Relaxed structures: R-3c Ga2O3(01-12) on Fm-3m HfO2(110)

2 cells of Ga2O3(01-12) on 3 of HfO2(110), with [2-1-10] along [001]; the film is strained by +1.1% and +0.4% in the plane and −0.6% along its normal. The learned potential PET-MAD placed the film on the substrate, for up to three pairs of terminations. DFT then relaxed up to 6 Å on each side of the interface, with the rest of the substrate held and the rest of the film rigid, and the same atoms of each slab alone.

The interface (40 Ga, 33 Hf and 126 O atoms), relaxed in r2SCAN+rVV10:
199
Lattice="0 5.0379 0 -10.6871 0 0 0 0 50.4" pbc="T T F"
O -8.905 1.212 6.939
O -5.343 1.212 6.939
O -1.781 1.212 6.939
O -8.905 3.824 6.937
O -5.343 3.824 6.937
O -1.781 3.824 6.937
Hf -7.124 5.034 7.194
Hf -3.561 5.034 7.194
Hf 0.001 5.034 7.194
Hf -8.904 2.517 8.592
Hf -5.342 2.517 8.592
Hf -1.779 2.517 8.592
O -10.686 1.262 8.764
O -7.124 1.262 8.764
O -3.561 1.262 8.764
O -10.685 3.763 8.763
O -7.123 3.763 8.763
O -3.56 3.763 8.763
O -8.905 1.262 10.544
O -5.343 1.262 10.544
O -1.78 1.262 10.544
O -8.905 3.783 10.544
O -5.343 3.783 10.544
O -1.781 3.783 10.544
Hf -7.126 0 10.616
Hf -3.563 0 10.616
Hf -0.001 0 10.616
O -7.125 1.26 12.329
O -3.562 1.26 12.329
O 0 1.26 12.329
Hf -8.906 2.519 12.329
Hf -5.343 2.519 12.329
Hf -1.781 2.519 12.329
O -7.125 3.779 12.329
O -3.562 3.779 12.329
O 0 3.779 12.329
Hf -7.125 0 14.111
Hf -3.562 0 14.111
Hf 0 0 14.111
O -8.906 1.26 14.111
O -5.343 1.26 14.111
O -1.781 1.26 14.111
O -8.906 3.779 14.111
O -5.343 3.779 14.111
O -1.781 3.779 14.111
O -7.125 1.26 15.892
O -3.562 1.26 15.892
O 0 1.26 15.892
Hf -8.906 2.519 15.892
Hf -5.343 2.519 15.892
Hf -1.781 2.519 15.892
O -7.125 3.779 15.892
O -3.562 3.779 15.892
O 0 3.779 15.892
Hf -7.125 0 17.673
Hf -3.562 0 17.673
Hf 0 0 17.673
O -8.906 1.26 17.673
O -5.343 1.26 17.673
O -1.781 1.26 17.673
O -8.906 3.779 17.673
O -5.343 3.779 17.673
O -1.781 3.779 17.673
O -7.125 1.26 19.454
O -3.562 1.26 19.454
O 0 1.26 19.454
Hf -8.906 2.519 19.454
Hf -5.343 2.519 19.454
Hf -1.781 2.519 19.454
O -7.125 3.779 19.454
O -3.562 3.779 19.454
O 0 3.779 19.454
O -1.764 3.936 21.142
Hf -3.537 0.02 21.248
Hf -0.015 0.022 21.238
O -5.255 3.808 21.24
Hf -7.16 5.032 21.17
O -5.497 1.312 21.275
O -8.704 1.382 21.29
O -1.831 1.399 21.32
O -9.007 3.849 21.289
O -10.511 1.213 22.928
O -7.095 3.917 22.898
Hf -5.343 2.666 23.012
O -3.416 3.76 23.02
O -3.778 1.226 23.054
Hf -1.788 2.465 23.134
O -0.149 3.724 23.088
Hf -8.934 2.645 23.187
O -7.138 1.518 23.561
O -1.767 1.05 24.511
O -5.332 3.908 24.619
O -8.786 4.156 24.62
Hf -0.032 5 24.724
Hf -3.532 0.011 24.761
Hf -6.945 0.052 24.872
O -1.883 3.622 25.127
O -9.685 1.699 25.2
O -5.085 1.308 25.358
O -2.913 0.323 26.816
O -7.836 0.384 26.794
O -0.016 4.723 26.801
Ga -1.881 3.73 27.035
Ga -9.784 1.408 27.051
O -5.417 4.443 27.144
Ga -4.713 1.201 27.224
Ga -7.152 3.797 27.571
O -0.725 2.304 27.77
O -3.374 2.697 27.831
O -8.746 2.83 27.892
O -6.13 2.197 28.042
Ga -2.196 1.252 28.607
Ga -10.247 3.888 28.622
Ga -4.654 3.78 28.747
Ga -7.563 1.233 28.782
O -9.437 0.573 29
O -1.426 4.565 28.991
O -4.06 0.516 29.111
O -6.863 4.592 29.238
O -2.305 2.059 30.413
O -10.345 3.074 30.405
O -7.698 2.065 30.495
O -4.972 3.042 30.462
Ga -9.612 1.32 30.791
Ga -4.218 1.291 30.824
Ga -1.559 3.806 30.769
Ga -6.934 3.799 30.892
O -0.37 0.311 31.539
O -5.696 0.312 31.593
O -8.4 4.816 31.588
O -3.018 4.798 31.566
Ga -7.177 1.301 32.304
Ga -1.833 1.301 32.304
Ga -9.849 3.815 32.305
Ga -4.505 3.815 32.305
O -9.094 2.064 32.643
O -3.751 2.064 32.643
O -6.421 3.055 32.644
O -1.077 3.055 32.644
O -7.339 0.538 34.065
O -1.996 0.538 34.065
O -10.012 4.584 34.065
O -4.668 4.584 34.065
Ga -9.254 1.3 34.405
Ga -3.91 1.3 34.405
Ga -6.582 3.826 34.404
Ga -1.238 3.826 34.404
O -5.381 2.29 35.159
O -0.038 2.29 35.159
O -8.053 2.829 35.157
O -2.71 2.829 35.157
Ga -6.852 1.296 35.913
Ga -1.508 1.296 35.913
Ga -9.523 3.82 35.913
Ga -4.18 3.82 35.913
O -8.768 0.536 36.252
O -3.424 0.536 36.252
O -6.097 4.583 36.252
O -0.754 4.583 36.252
O -7.015 2.065 37.673
O -1.671 2.065 37.673
O -9.686 3.057 37.673
O -4.342 3.057 37.673
Ga -8.928 1.307 38.012
Ga -3.585 1.307 38.012
Ga -6.257 3.819 38.013
Ga -0.913 3.819 38.013
O -10.4 0.31 38.766
O -5.056 0.31 38.766
O -7.728 4.809 38.767
O -2.384 4.809 38.767
Ga -6.525 1.299 39.511
Ga -1.182 1.299 39.511
Ga -9.197 3.823 39.512
Ga -3.854 3.823 39.512
O -8.443 2.078 39.886
O -3.099 2.078 39.886
O -5.771 3.043 39.887
O -0.427 3.043 39.887
O -6.67 0.508 41.227
O -1.327 0.508 41.227
O -9.343 4.617 41.227
O -3.999 4.617 41.227
Ga -8.599 1.352 41.667
Ga -3.255 1.352 41.667
Ga -5.928 3.773 41.667
Ga -0.585 3.773 41.667
O -10.11 2.266 42.472
O -4.766 2.266 42.472
O -7.44 2.857 42.469
O -2.096 2.857 42.469
Ga -6.21 1.115 43.02
Ga -0.867 1.115 43.02
Ga -8.882 4.01 43.02
Ga -3.539 4.01 43.02
O -7.992 0.563 43.446
O -2.649 0.563 43.446
O -10.665 4.56 43.445
O -5.322 4.56 43.445

The strained slab of R-3c Ga2O3(01-12) alone (40 Ga and 60 O atoms), relaxed in r2SCAN+rVV10:
100
Lattice="0 5.0379 0 -10.6871 0 0 0 0 30.24" pbc="T T F"
O -8.101 0.552 6.857
O -2.758 0.552 6.857
O -5.43 4.575 6.857
O -0.085 4.574 6.857
Ga -9.882 1.125 7.27
Ga -4.538 1.126 7.27
Ga -7.21 4.002 7.27
Ga -1.866 4.001 7.27
O -5.996 2.276 7.814
O -0.652 2.276 7.814
O -8.668 2.851 7.813
O -3.324 2.851 7.814
Ga -7.498 1.348 8.618
Ga -2.154 1.348 8.617
Ga -10.17 3.78 8.617
Ga -4.826 3.78 8.617
O -9.443 0.512 9.066
O -4.099 0.512 9.066
O -6.772 4.615 9.066
O -1.429 4.615 9.066
O -7.657 2.079 10.394
O -2.313 2.079 10.393
O -10.328 3.049 10.393
O -4.984 3.049 10.393
Ga -9.58 1.304 10.777
Ga -4.236 1.304 10.777
Ga -6.908 3.824 10.777
Ga -1.564 3.824 10.777
O -5.7 0.311 11.533
O -0.357 0.311 11.533
O -8.372 4.817 11.534
O -3.029 4.817 11.534
Ga -7.168 1.306 12.257
Ga -1.825 1.306 12.257
Ga -9.84 3.821 12.258
Ga -4.497 3.821 12.258
O -9.086 2.069 12.597
O -3.742 2.069 12.597
O -6.413 3.061 12.597
O -1.069 3.061 12.597
O -7.331 0.544 14.018
O -1.987 0.544 14.018
O -10.004 4.589 14.018
O -4.66 4.589 14.018
Ga -9.246 1.306 14.358
Ga -3.902 1.306 14.358
Ga -6.574 3.831 14.357
Ga -1.23 3.831 14.357
O -5.373 2.296 15.112
O -0.029 2.296 15.112
O -8.045 2.834 15.11
O -2.701 2.834 15.11
Ga -6.843 1.302 15.867
Ga -1.5 1.302 15.867
Ga -9.515 3.825 15.866
Ga -4.171 3.825 15.866
O -8.759 0.541 16.205
O -3.416 0.541 16.205
O -6.089 4.588 16.205
O -0.746 4.588 16.205
O -7.007 2.07 17.626
O -1.663 2.07 17.626
O -9.677 3.063 17.626
O -4.334 3.063 17.626
Ga -8.92 1.312 17.965
Ga -3.577 1.312 17.965
Ga -6.249 3.825 17.966
Ga -0.905 3.825 17.966
O -10.392 0.315 18.719
O -5.048 0.315 18.719
O -7.72 4.815 18.72
O -2.376 4.815 18.72
Ga -6.517 1.305 19.464
Ga -1.173 1.305 19.464
Ga -9.189 3.829 19.465
Ga -3.845 3.829 19.465
O -8.435 2.083 19.839
O -3.091 2.083 19.839
O -5.762 3.049 19.84
O -0.419 3.049 19.84
O -6.662 0.513 21.18
O -1.318 0.513 21.18
O -9.334 4.623 21.181
O -3.991 4.623 21.181
Ga -8.591 1.357 21.621
Ga -3.247 1.357 21.621
Ga -5.92 3.778 21.62
Ga -0.576 3.778 21.62
O -10.101 2.272 22.425
O -4.758 2.272 22.425
O -7.431 2.863 22.422
O -2.088 2.863 22.422
Ga -6.202 1.12 22.974
Ga -0.858 1.12 22.974
Ga -8.874 4.016 22.974
Ga -3.53 4.016 22.974
O -7.984 0.569 23.4
O -2.64 0.569 23.4
O -10.657 4.566 23.398
O -5.314 4.566 23.398
